Relaxed structures from a DFT study of these cases:
- the reaction O-H* + Ru(tmm)(CO)3 → O-Ru(CO)3(tmm·H)* (Ru(tmm)(CO)3 = tricarbonyl(trimethylenemethane)ruthenium) at a full inhibitor layer of 3-hexyne (bound by hexyne + H* → C6H11*; 2.5 per nm²), less one molecule per cell, on amorphous HfO2 with 6.7 OH per nm²
- tricarbonyl(trimethylenemethane)ruthenium adsorbed on a full inhibitor layer of 3-hexyne (bound by hexyne + H* → C6H11*; 2.5 per nm²), less one molecule per cell, on amorphous HfO2 with 6.7 OH per nm²
- the reaction Ru(tmm)(CO)3 → Ru(tmm)(CO)2* + CO (Ru(tmm)(CO)3 = tricarbonyl(trimethylenemethane)ruthenium) at a full inhibitor layer of 3-hexyne (bound by hexyne + H* → C6H11*; 2.5 per nm²), less one molecule per cell, on amorphous HfO2 with 6.7 OH per nm²
- the reaction Ru(tmm)(CO)3 → Ru(tmm)(CO)2* + CO (Ru(tmm)(CO)3 = tricarbonyl(trimethylenemethane)ruthenium) at a full inhibitor layer of 3-hexyne (bound by hexyne + H* → C6H11*; 2.5 per nm²) on amorphous HfO2 with 6.7 OH per nm²
- the reaction O-H* + Ru(tmm)(CO)3 → O-Ru(CO)3(tmm·H)* (Ru(tmm)(CO)3 = tricarbonyl(trimethylenemethane)ruthenium) at a full inhibitor layer of 3-hexyne (bound by hexyne + H* → C6H11*; 2.5 per nm²) on amorphous HfO2 with 6.7 OH per nm²
- tricarbonyl(trimethylenemethane)ruthenium adsorbed on a full inhibitor layer of 3-hexyne (bound by hexyne + H* → C6H11*; 2.5 per nm²) on amorphous HfO2 with 6.7 OH per nm²

They can include metastable forms and reference structures, such as a clean host or a free molecule. Learned potentials proposed many of the starting structures, and made any amorphous part.

A slab (C18H44Hf28O63), relaxed in r2SCAN+rVV10 with the first 49 atoms held:
153
Lattice="11.0452 0 0 -0.3012 10.8186 0 0 0 30" pbc="T T F"
H 3.936 6.808 6
O 4.147 7.473 6.655
H 0.503 1.544 7.021
H 2.618 3.776 7.005
O 1.034 0.885 7.479
O 1.971 3.436 7.627
H 6.892 8.544 7.691
O 1.544 9.102 7.87
O 9.528 8.735 8.066
Hf 3.057 7.979 8.209
H 4.377 10.627 8.22
O 2.018 6.307 8.3
O 4.565 9.685 8.312
O 6.901 8.257 8.61
Hf -0.088 9.996 8.559
O 10.165 4.413 8.75
Hf 2.333 1.742 8.914
O 4.261 1.958 8.916
Hf 1.026 4.792 8.981
H 6.879 6.044 8.958
O 9.872 0.572 9.287
O 6.962 5.309 9.578
O 7.571 2.533 9.751
Hf 8.725 8.243 9.782
O 1.72 0.124 9.932
Hf 5.617 9.168 10.042
O 1.548 3.061 10.13
Hf 8.717 4.309 10.109
O 3.958 7.954 10.117
Hf 5.618 2.347 10.356
O 9.403 6.454 10.389
O 10.53 9.066 10.431
O 5.564 0.263 10.567
Hf 8.797 1.012 10.78
O 7.66 9.826 10.836
O 0.983 5.385 10.872
O 5.046 4.194 10.951
O 6.887 7.56 10.973
O 9.74 2.813 11.216
Hf 6.206 5.764 11.69
O 1.466 8.172 11.661
Hf 0.733 10.249 11.7
Hf -0.152 6.857 11.828
Hf 0.517 3.438 11.92
O 7.726 4.499 11.956
O 4.279 2.079 12.061
O 6.846 1.814 12.203
Hf 3.387 7.977 12.179
O 5.192 9.052 12.168
O 9.952 0.171 12.269
O 0.983 1.481 12.337
O 4.174 6.117 12.346
Hf 5.172 0.304 12.637
O 10.289 5.041 12.592
O 2.788 10.182 12.555
Hf 7.385 8.695 12.75
Hf 4.037 3.974 12.798
O 9.408 8.105 12.794
O 2.08 3.93 13.145
O 6.759 6.885 13.474
O 6.707 10.463 13.486
Hf 7.486 3.142 13.592
O 5.801 4.306 13.59
O 0.447 9.91 13.732
O 0.397 6.876 13.915
Hf 10.784 1.065 13.986
O -0.068 3.158 14.205
O 8.863 1.746 14.285
O 2.998 8.106 14.253
O 4.468 0.076 14.53
Hf 10.232 5.16 14.576
Hf 10.152 8.612 14.747
O 8.279 4.717 14.825
Hf 2.258 10.086 14.755
H 5.761 4.936 14.877
O 7.925 8.766 14.858
O 6.521 1.89 14.984
Hf 7.903 0.159 15.146
O 1.569 1.238 15.052
O 3.897 2.874 15.059
Hf 1.843 3.345 15.123
O 3.161 5.21 15.068
Hf 7.451 6.676 15.388
Hf 1.903 6.82 15.402
O 9.618 10.531 15.398
O 9.484 6.841 15.59
O 0.743 5.048 15.819
O 5.835 5.376 15.81
O 0.974 8.636 15.876
Hf 4.895 1.397 16.007
O 3.101 10.764 16.689
O 6.583 0.124 16.756
Hf 4.185 4.722 16.794
O 6.968 7.465 17.138
O 2.416 3.48 17.21
O 3.02 6.522 17.181
H 1.049 1.278 17.305
H 2.776 0.193 17.384
H 6.17 10.176 17.365
O 5.03 2.861 17.504
H 9.424 3.956 17.513
H 7.093 4.513 17.71
H 8.567 2.445 17.818
H 4.82 8.68 17.756
H 3.222 7.002 17.989
H 9.549 8.189 18.015
H 5.734 3.027 18.162
C 1.307 1.682 18.282
C 1.996 2.833 18.336
C 9.155 3.238 18.294
H 9.112 6.508 18.275
C 6.732 8.045 18.304
H 0.224 9.873 18.417
H 10.125 0.052 18.492
C 5.57 8.696 18.547
O 4.937 5.392 18.564
H 10.079 2.804 18.67
C 7.075 4.475 18.798
C 9.181 7.481 18.76
H 1.407 5.403 18.897
H 4.53 0.288 19.088
C 10.7 10.548 19.063
C 5.95 4.989 19.349
C 7.841 7.915 19.332
C 8.343 3.923 19.392
C 0.801 0.925 19.483
H 6.213 0.51 19.566
C 2.311 3.559 19.603
H 3.351 3.892 19.563
H 9.93 7.414 19.552
C 5.28 0.004 19.829
H 8.956 4.714 19.842
C 1.395 4.774 19.788
H 7.951 8.87 19.855
C 5.169 9.301 19.861
H 10.353 9.98 19.927
H 0.363 4.46 19.958
H 1.641 0.573 20.096
H 0.212 1.576 20.14
H 7.521 7.191 20.09
H 8.142 3.206 20.191
H 4.224 8.846 20.187
H 2.219 2.88 20.452
H 1.715 5.376 20.641
H 5.899 9.047 20.634
H 4.949 0.382 20.799
C 5.632 5.231 20.801
H 5.425 6.306 20.875
H 4.668 4.751 21.009
H 7.618 5.288 21.693
H 6.795 3.74 21.875
C 6.647 4.82 21.856
H 6.295 5.121 22.843

A slab (C18H44Hf28O63), relaxed in r2SCAN+rVV10 with the first 49 atoms held:
153
Lattice="11.0452 0 0 -0.3012 10.8186 0 0 0 30" pbc="T T F"
H 3.936 6.808 6
O 4.147 7.473 6.655
H 0.503 1.544 7.021
H 2.618 3.776 7.005
O 1.034 0.885 7.479
O 1.971 3.436 7.627
H 6.892 8.544 7.691
O 1.544 9.102 7.87
O 9.528 8.735 8.066
Hf 3.057 7.979 8.209
H 4.377 10.627 8.22
O 2.018 6.307 8.3
O 4.565 9.685 8.312
O 6.901 8.257 8.61
Hf -0.088 9.996 8.559
O 10.165 4.413 8.75
Hf 2.333 1.742 8.914
O 4.261 1.958 8.916
Hf 1.026 4.792 8.981
H 6.879 6.044 8.958
O 9.872 0.572 9.287
O 6.962 5.309 9.578
O 7.571 2.533 9.751
Hf 8.725 8.243 9.782
O 1.72 0.124 9.932
Hf 5.617 9.168 10.042
O 1.548 3.061 10.13
Hf 8.717 4.309 10.109
O 3.958 7.954 10.117
Hf 5.618 2.347 10.356
O 9.403 6.454 10.389
O 10.53 9.066 10.431
O 5.564 0.263 10.567
Hf 8.797 1.012 10.78
O 7.66 9.826 10.836
O 0.983 5.385 10.872
O 5.046 4.194 10.951
O 6.887 7.56 10.973
O 9.74 2.813 11.216
Hf 6.206 5.764 11.69
O 1.466 8.172 11.661
Hf 0.733 10.249 11.7
Hf -0.152 6.857 11.828
Hf 0.517 3.438 11.92
O 7.726 4.499 11.956
O 4.279 2.079 12.061
O 6.846 1.814 12.203
Hf 3.387 7.977 12.179
O 5.192 9.052 12.168
O 9.96 0.171 12.265
O 0.988 1.486 12.343
O 4.176 6.122 12.347
Hf 5.171 0.301 12.637
O 10.291 5.045 12.6
O 2.787 10.182 12.557
Hf 7.39 8.701 12.747
Hf 4.036 3.962 12.806
O 9.414 8.104 12.8
O 2.074 3.957 13.144
O 6.77 6.892 13.467
O 6.705 10.466 13.491
Hf 7.488 3.148 13.584
O 5.807 4.321 13.579
O 0.449 9.912 13.736
O 0.402 6.877 13.926
Hf 10.785 1.067 13.989
O -0.067 3.16 14.208
O 8.863 1.751 14.275
O 2.999 8.106 14.259
O 4.47 0.064 14.531
Hf 10.237 5.164 14.585
O 8.282 4.723 14.827
H 5.739 4.976 14.838
Hf 10.152 8.618 14.754
Hf 2.257 10.085 14.763
O 7.936 8.773 14.852
O 6.524 1.905 14.982
O 3.894 2.861 14.973
O 1.565 1.238 15.063
Hf 1.847 3.345 15.117
O 3.167 5.218 15.084
Hf 7.9 0.171 15.151
Hf 7.459 6.689 15.379
Hf 1.903 6.82 15.408
O 9.617 10.541 15.401
O 9.494 6.848 15.614
O 0.746 5.041 15.83
O 5.812 5.42 15.771
O 0.984 8.64 15.887
Hf 4.882 1.416 15.982
O 6.557 0.134 16.744
O 3.109 10.78 16.697
H 8.766 3.129 16.839
Hf 4.203 4.754 16.808
O 6.974 7.498 17.109
O 2.47 3.46 17.183
O 3.001 6.501 17.218
H 1.058 1.32 17.339
H 6.101 10.163 17.315
H 2.802 0.166 17.419
H 7.079 4.551 17.394
O 5.052 2.879 17.476
H 4.724 8.53 17.519
H 9.373 8.271 17.835
C 8.981 2.874 17.882
H 10.04 2.622 17.957
H 5.827 3.045 18.049
H 3.159 6.99 18.031
H 8.389 1.987 18.131
C 6.626 8.112 18.23
C 1.234 1.793 18.305
C 1.967 2.917 18.332
C 5.398 8.662 18.365
H 8.785 9.851 18.376
C 7.235 4.524 18.47
O 5.065 5.388 18.542
H 9.335 4.861 18.605
C 8.989 8.825 18.694
C 8.617 4.048 18.796
H 1.194 5.461 18.788
H 1.024 9.949 18.977
C 6.189 5.005 19.181
C 7.731 8.153 19.247
H 10.624 0.887 19.284
H 2.801 8.418 19.387
H 9.777 8.856 19.448
H 4.424 10.272 19.386
C 0.629 1.117 19.495
H 3.271 4.129 19.481
H 7.97 7.117 19.513
C 2.255 3.729 19.557
C 4.794 9.26 19.596
C 1.258 4.882 19.711
H 8.747 3.762 19.839
C 1.055 10.635 19.83
H 0.261 4.498 19.932
H 2.404 0.015 20.065
C 3.626 8.409 20.107
H 7.399 8.658 20.155
H 3.94 7.374 20.258
H 0.626 1.778 20.365
H 2.234 3.093 20.443
H 5.54 9.365 20.386
H 1.557 5.553 20.52
C 6.06 5.226 20.664
H 0.606 10.123 20.684
H 5.889 6.303 20.789
H 5.119 4.756 20.974
H 3.223 8.793 21.047
H 8.128 5.276 21.342
H 7.349 3.701 21.524
C 7.187 4.778 21.581
H 6.938 5.021 22.615

A slab (C24H50Hf28O65Ru), relaxed in r2SCAN+rVV10 with the first 49 atoms held:
168
Lattice="11.0452 0 0 -0.3012 10.8186 0 0 0 32.5" pbc="T T F"
H 3.936 6.808 6
O 4.147 7.473 6.655
H 0.503 1.544 7.021
H 2.618 3.776 7.005
O 1.034 0.885 7.479
O 1.971 3.436 7.627
H 6.892 8.544 7.691
O 1.544 9.102 7.869
O 9.528 8.735 8.066
Hf 3.057 7.979 8.209
H 4.377 10.627 8.22
O 2.018 6.307 8.3
O 4.565 9.685 8.312
O 6.901 8.257 8.61
Hf -0.088 9.996 8.559
O 10.165 4.413 8.75
Hf 2.333 1.742 8.914
O 4.261 1.958 8.916
Hf 1.026 4.792 8.981
H 6.879 6.044 8.958
O 9.872 0.572 9.287
O 6.962 5.309 9.578
O 7.571 2.533 9.751
Hf 8.725 8.243 9.782
O 1.72 0.124 9.932
Hf 5.617 9.168 10.042
O 1.548 3.061 10.13
Hf 8.717 4.309 10.109
O 3.958 7.954 10.117
Hf 5.618 2.347 10.356
O 9.403 6.454 10.389
O 10.53 9.066 10.431
O 5.564 0.263 10.567
Hf 8.797 1.012 10.78
O 7.66 9.826 10.836
O 0.983 5.385 10.872
O 5.046 4.194 10.951
O 6.887 7.56 10.973
O 9.74 2.813 11.216
Hf 6.206 5.764 11.69
O 1.466 8.172 11.661
Hf 0.733 10.249 11.7
Hf -0.152 6.857 11.828
Hf 0.517 3.438 11.92
O 7.726 4.499 11.956
O 4.279 2.079 12.061
O 6.846 1.814 12.203
Hf 3.387 7.977 12.179
O 5.192 9.052 12.168
O 9.98 0.16 12.246
O 0.975 1.481 12.35
O 4.155 6.108 12.317
O 2.809 10.173 12.538
Hf 5.155 0.304 12.637
O 10.317 5.015 12.609
Hf 3.976 4.025 12.707
O 9.406 8.088 12.801
Hf 7.372 8.681 12.763
O 2.08 3.735 13.229
O 6.739 6.867 13.458
O 6.675 10.447 13.525
Hf 7.432 3.105 13.645
O 5.694 4.186 13.612
O 0.46 9.907 13.731
O 0.418 6.852 13.886
Hf 10.808 1.072 13.998
O 8.854 1.723 14.168
O 3.028 8.115 14.22
O -0.069 3.145 14.364
O 4.365 0.313 14.501
Hf 10.246 5.126 14.594
Hf 2.264 10.105 14.734
O 8.276 4.702 14.802
H 5.705 4.995 14.808
Hf 10.166 8.592 14.752
O 7.923 8.725 14.873
O 3.153 5.139 14.953
O 1.609 1.239 15.111
Hf 7.928 0.154 15.156
O 6.586 1.863 15.215
Hf 1.868 3.363 15.291
Hf 1.93 6.83 15.343
O 9.63 10.514 15.341
Hf 7.485 6.666 15.407
O 9.516 6.813 15.595
O 5.81 5.461 15.714
O 3.945 2.909 15.76
O 0.771 5.092 15.849
O 0.974 8.58 15.851
Hf 4.926 1.187 16.23
H 9.115 2.046 16.448
O 3.224 10.371 16.598
Hf 4.195 4.784 16.738
O 6.236 10.548 16.65
H 7.346 3.797 16.945
O 3.289 6.703 16.989
H 6.147 9.648 16.99
O 7.026 7.276 17.246
H 8.994 8.971 17.356
C 9.146 1.783 17.511
O 2.406 3.854 17.48
H 2.873 10.271 17.495
H 8.39 1.021 17.734
H 10.123 1.344 17.716
H 3.46 7.371 17.66
C 7.523 3.601 17.999
H 9.65 3.78 18.098
H 9.331 6.527 18.113
O 4.581 1.476 18.229
H 10.518 8.653 18.19
C 8.864 3.047 18.324
O 5.294 4.184 18.258
C 9.435 8.666 18.309
H 1.085 6.767 18.418
H 4.616 2.412 18.479
H 0.592 2.412 18.583
C 7.398 7.224 18.559
H 4.809 9.183 18.619
C 1.819 4.082 18.699
C 8.882 7.311 18.735
C 6.486 3.812 18.816
H 9.187 9.442 19.036
O 0.555 10.797 18.991
H 3.268 5.62 19.143
H 5.451 6.971 19.137
C 0.892 3.255 19.194
C 1.931 0.247 19.324
H 3.22 8.502 19.272
H 8.953 2.817 19.38
C 1.273 6.429 19.439
C 4.03 9.22 19.37
C 2.285 5.284 19.482
C 6.464 7.096 19.512
H 0.317 6.099 19.848
H 9.161 7.093 19.762
Ru 3.679 0.444 19.944
H 1.608 7.284 20.031
H 6.166 10.676 20.046
C 6.343 3.626 20.3
H 5.901 2.636 20.472
C 0.244 3.411 20.54
H 10.389 4.031 20.452
H 2.442 4.982 20.52
H 10.249 1.493 20.568
H 5.568 4.336 20.605
C 4.383 9.632 20.698
C 5.384 10.636 20.798
H 8.164 4.662 20.873
C 3.388 1.97 21.011
C 6.545 7.136 21.011
C 10.905 2.091 21.206
H 8.212 2.924 21.192
C 7.569 3.802 21.187
H 0.907 3.96 21.214
H 8.047 8.698 21.22
H 5.668 7.702 21.342
H 0.739 1.483 21.421
H 6.384 6.133 21.421
H 2.415 9.123 21.482
C 3.243 9.819 21.56
H 8.635 7.093 21.671
C 7.766 7.752 21.687
H 5.922 0.226 21.773
O 3.21 2.815 21.776
H 10.388 2.276 22.149
H 7.254 3.97 22.219
H 3.407 10.231 22.548
H 7.539 7.951 22.736

A slab (C18H44Hf28O63), relaxed in r2SCAN+rVV10 with the first 49 atoms held:
153
Lattice="11.0452 0 0 -0.3012 10.8186 0 0 0 30" pbc="T T F"
H 3.936 6.808 6
O 4.147 7.473 6.655
H 0.503 1.544 7.021
H 2.618 3.776 7.005
O 1.034 0.885 7.479
O 1.971 3.436 7.627
H 6.892 8.544 7.691
O 1.544 9.102 7.87
O 9.528 8.735 8.066
Hf 3.057 7.979 8.209
H 4.377 10.627 8.22
O 2.018 6.307 8.3
O 4.565 9.685 8.312
O 6.901 8.257 8.61
Hf -0.088 9.996 8.559
O 10.165 4.413 8.75
Hf 2.333 1.742 8.914
O 4.261 1.958 8.916
Hf 1.026 4.792 8.981
H 6.879 6.044 8.958
O 9.872 0.572 9.287
O 6.962 5.309 9.578
O 7.571 2.533 9.751
Hf 8.725 8.243 9.782
O 1.72 0.124 9.932
Hf 5.617 9.168 10.042
O 1.548 3.061 10.13
Hf 8.717 4.309 10.109
O 3.958 7.954 10.117
Hf 5.618 2.347 10.356
O 9.403 6.454 10.389
O 10.53 9.066 10.431
O 5.564 0.263 10.567
Hf 8.797 1.012 10.78
O 7.66 9.826 10.836
O 0.983 5.385 10.872
O 5.046 4.194 10.951
O 6.887 7.56 10.973
O 9.74 2.813 11.216
Hf 6.206 5.764 11.69
O 1.466 8.172 11.661
Hf 0.733 10.249 11.7
Hf -0.152 6.857 11.828
Hf 0.517 3.438 11.92
O 7.726 4.499 11.956
O 4.279 2.079 12.061
O 6.846 1.814 12.203
Hf 3.387 7.977 12.179
O 5.192 9.052 12.168
O 9.958 0.173 12.268
O 0.989 1.486 12.341
O 4.177 6.121 12.347
Hf 5.176 0.303 12.634
O 10.293 5.046 12.606
O 2.786 10.178 12.554
Hf 7.392 8.703 12.744
Hf 4.036 3.96 12.806
O 9.416 8.103 12.794
O 2.074 3.961 13.144
O 6.771 6.896 13.472
O 6.707 10.467 13.486
Hf 7.489 3.153 13.586
O 5.808 4.327 13.576
O 0.449 9.91 13.734
O 0.392 6.881 13.936
Hf 10.789 1.07 13.99
O -0.065 3.163 14.213
O 8.864 1.755 14.278
O 2.992 8.1 14.259
O 4.467 0.075 14.521
Hf 10.228 5.167 14.594
Hf 10.152 8.617 14.75
O 8.274 4.727 14.835
H 5.725 4.987 14.831
O 7.947 8.781 14.84
Hf 2.261 10.082 14.754
O 6.522 1.904 14.974
O 3.895 2.867 14.961
Hf 7.906 0.168 15.146
O 1.577 1.237 15.055
Hf 1.849 3.351 15.117
O 3.155 5.22 15.1
Hf 7.44 6.706 15.389
Hf 1.897 6.823 15.42
O 9.623 10.545 15.396
O 9.476 6.855 15.627
O 0.738 5.044 15.839
O 5.792 5.434 15.764
O 0.983 8.646 15.889
Hf 4.882 1.422 15.97
O 6.564 0.142 16.733
O 3.142 10.745 16.685
Hf 4.202 4.76 16.82
H 8.872 2.949 17.013
O 6.84 7.607 17.048
O 2.486 3.443 17.181
O 3.006 6.513 17.239
H 1.246 1.204 17.306
H 7.137 4.563 17.257
H 6.112 10.195 17.331
H 2.87 0.063 17.449
O 5.091 2.894 17.456
H 9.275 8.655 17.602
H 4.668 8.698 17.748
H 5.888 3.055 17.995
H 3.237 7.052 18.001
C 9.092 2.935 18.088
H 10.152 2.717 18.208
C 6.618 8.162 18.232
C 1.288 1.723 18.262
C 1.879 2.927 18.296
C 7.311 4.635 18.325
H 9.401 5.045 18.308
H 8.598 10.072 18.419
H 8.507 2.123 18.532
C 5.425 8.728 18.53
O 5.087 5.37 18.554
C 8.938 9.042 18.564
C 8.711 4.283 18.705
H 1.152 9.864 18.889
H 4.811 0.519 19.122
C 6.279 5.055 19.092
C 7.822 8.165 19.131
H 10.696 0.744 19.216
H 2.111 4.835 19.176
H 8.183 7.135 19.208
H 9.801 9.058 19.231
C 0.692 1.009 19.433
C 1.962 3.805 19.511
H 6.466 0.379 19.712
C 1.161 10.542 19.75
H 8.864 4.272 19.787
C 5.031 9.343 19.842
C 5.437 0.053 19.888
H 4.03 3.328 19.888
H 1.008 3.785 20.044
H 2.201 10.766 19.997
H 7.553 8.501 20.134
H 3.994 9.061 20.06
H 0.671 1.652 20.317
C 3.096 3.384 20.444
C 6.363 5.203 20.594
H 0.719 10.007 20.594
H 5.626 8.922 20.657
H 7.207 5.854 20.845
H 5.117 0.445 20.857
H 2.901 2.399 20.874
H 5.458 5.718 20.923
H 7.432 3.358 21.053
H 5.685 3.208 21.157
C 6.521 3.88 21.349
H 3.227 4.099 21.259
H 6.57 4.055 22.426

A slab (C25H50Hf28O66Ru), relaxed in r2SCAN+rVV10 with the first 49 atoms held:
170
Lattice="11.0452 0 0 -0.3012 10.8186 0 0 0 32.5" pbc="T T F"
H 3.936 6.808 6
O 4.147 7.473 6.655
H 0.503 1.544 7.021
H 2.618 3.776 7.005
O 1.034 0.885 7.479
O 1.971 3.436 7.627
H 6.892 8.544 7.691
O 1.544 9.102 7.869
O 9.528 8.735 8.066
Hf 3.057 7.979 8.209
H 4.377 10.627 8.22
O 2.018 6.307 8.3
O 4.565 9.685 8.312
O 6.901 8.257 8.61
Hf -0.088 9.996 8.559
O 10.165 4.413 8.75
Hf 2.333 1.742 8.914
O 4.261 1.958 8.916
Hf 1.026 4.792 8.981
H 6.879 6.044 8.958
O 9.872 0.572 9.287
O 6.962 5.309 9.578
O 7.571 2.533 9.751
Hf 8.725 8.243 9.782
O 1.72 0.124 9.932
Hf 5.617 9.168 10.042
O 1.548 3.061 10.13
Hf 8.717 4.309 10.109
O 3.958 7.954 10.117
Hf 5.618 2.347 10.356
O 9.403 6.454 10.389
O 10.53 9.066 10.431
O 5.564 0.263 10.567
Hf 8.797 1.012 10.78
O 7.66 9.826 10.836
O 0.983 5.385 10.872
O 5.046 4.194 10.951
O 6.887 7.56 10.973
O 9.74 2.813 11.216
Hf 6.206 5.764 11.69
O 1.466 8.172 11.661
Hf 0.733 10.249 11.7
Hf -0.152 6.857 11.828
Hf 0.517 3.438 11.92
O 7.726 4.499 11.956
O 4.279 2.079 12.061
O 6.846 1.814 12.203
Hf 3.387 7.977 12.179
O 5.192 9.052 12.168
O 9.98 0.172 12.249
O 4.179 6.134 12.35
O 1.009 1.494 12.358
Hf 5.175 0.308 12.648
O 10.274 5.049 12.585
O 2.786 10.181 12.579
Hf 7.387 8.69 12.743
Hf 4.025 3.947 12.81
O 9.426 8.11 12.798
O 2.052 4.038 13.153
O 6.805 6.891 13.472
O 6.715 10.463 13.477
Hf 7.45 3.183 13.58
O 5.781 4.36 13.602
O 0.458 9.915 13.736
O 0.416 6.856 13.937
Hf 10.767 1.077 13.984
O -0.074 3.164 14.183
O 8.838 1.766 14.264
O 2.984 8.078 14.286
Hf 10.234 5.153 14.564
O 4.192 10.812 14.56
O 3.813 2.745 14.719
Hf 10.16 8.62 14.727
O 8.273 4.746 14.815
Hf 2.262 10.058 14.755
O 6.475 1.888 14.923
H 5.579 5.267 14.852
O 7.934 8.773 14.851
Hf 7.873 0.19 15.136
O 1.488 1.249 15.113
Hf 1.855 3.318 15.095
O 3.217 5.193 15.175
Hf 7.486 6.755 15.43
O 9.596 10.538 15.357
Hf 1.908 6.773 15.466
O 9.524 6.85 15.612
O 0.757 4.992 15.815
O 5.683 5.721 15.752
Hf 4.796 1.489 15.908
O 0.981 8.627 15.882
H 8.19 2.45 16.614
O 3.273 0.146 16.7
O 6.503 0.189 16.733
H 7.201 4.577 16.806
Hf 4.189 4.971 16.949
O 4.584 8.744 17.036
H 2.527 0.529 17.181
O 5.207 3.082 17.237
O 2.666 3.348 17.162
O 7.152 7.638 17.204
H 9.654 4.373 17.325
H 6.088 10.226 17.289
O 2.809 6.417 17.433
H 9.599 1.899 17.524
H -0.074 6.637 17.491
H 9.474 8.351 17.458
C 8.678 2.475 17.591
H 6.112 3.241 17.568
H 0.295 2.595 17.664
C 7.583 4.633 17.816
H 0.667 8.872 17.946
H 8.356 10.75 17.86
C 8.888 3.935 17.976
C 3.991 8.429 17.955
H 10.098 10.577 18.038
H 8.013 1.982 18.305
C 7.55 8.243 18.322
C 8.974 8.739 18.345
C 2.174 3.03 18.398
C 9.134 10.25 18.433
H 0.558 5.328 18.514
O 5.495 5.465 18.506
C 0.034 6.284 18.511
C 0.902 2.643 18.563
C 6.754 5.091 18.781
H 10.064 6.119 18.884
H 9.276 4.011 18.992
C 0.916 8.615 18.968
H 4.712 1.675 19.083
H 9.475 8.282 19.198
Ru 2.873 7.611 19.287
H 5.769 7.935 19.342
H 3.868 3.915 19.403
C 0.663 7.289 19.408
C 6.748 8.386 19.396
C 3.139 3.11 19.549
H 9.04 10.611 19.458
H 3.233 0.944 19.712
H 10.194 2.235 19.661
H 0.884 9.424 19.687
C 3.902 1.8 19.8
C 0.201 2.418 19.879
H 7.22 0.296 20.003
H 0.707 0.345 20.209
C 7.174 5.134 20.226
H 8.255 5.286 20.28
C 4.023 6.466 20.346
H 2.571 3.377 20.445
H 7.303 2.985 20.537
H 0.218 3.35 20.465
C 1.19 6.837 20.63
C 3.071 8.876 20.615
H 6.721 5.999 20.703
C 7.115 9.057 20.683
H 5.464 10.473 20.746
C 0.679 1.276 20.774
H 4.337 1.787 20.8
H 1.121 5.776 20.847
H 8.201 9.084 20.812
C 6.552 10.479 20.811
H 5.727 3.673 20.924
C 6.801 3.852 20.973
H 1.671 1.445 21.191
O 4.435 5.937 21.272
O 3.172 9.663 21.443
H 1.251 7.482 21.498
H 6.732 8.46 21.521
H -0.013 1.139 21.609
H 7.128 0.12 21.765
H 7.082 3.913 22.027
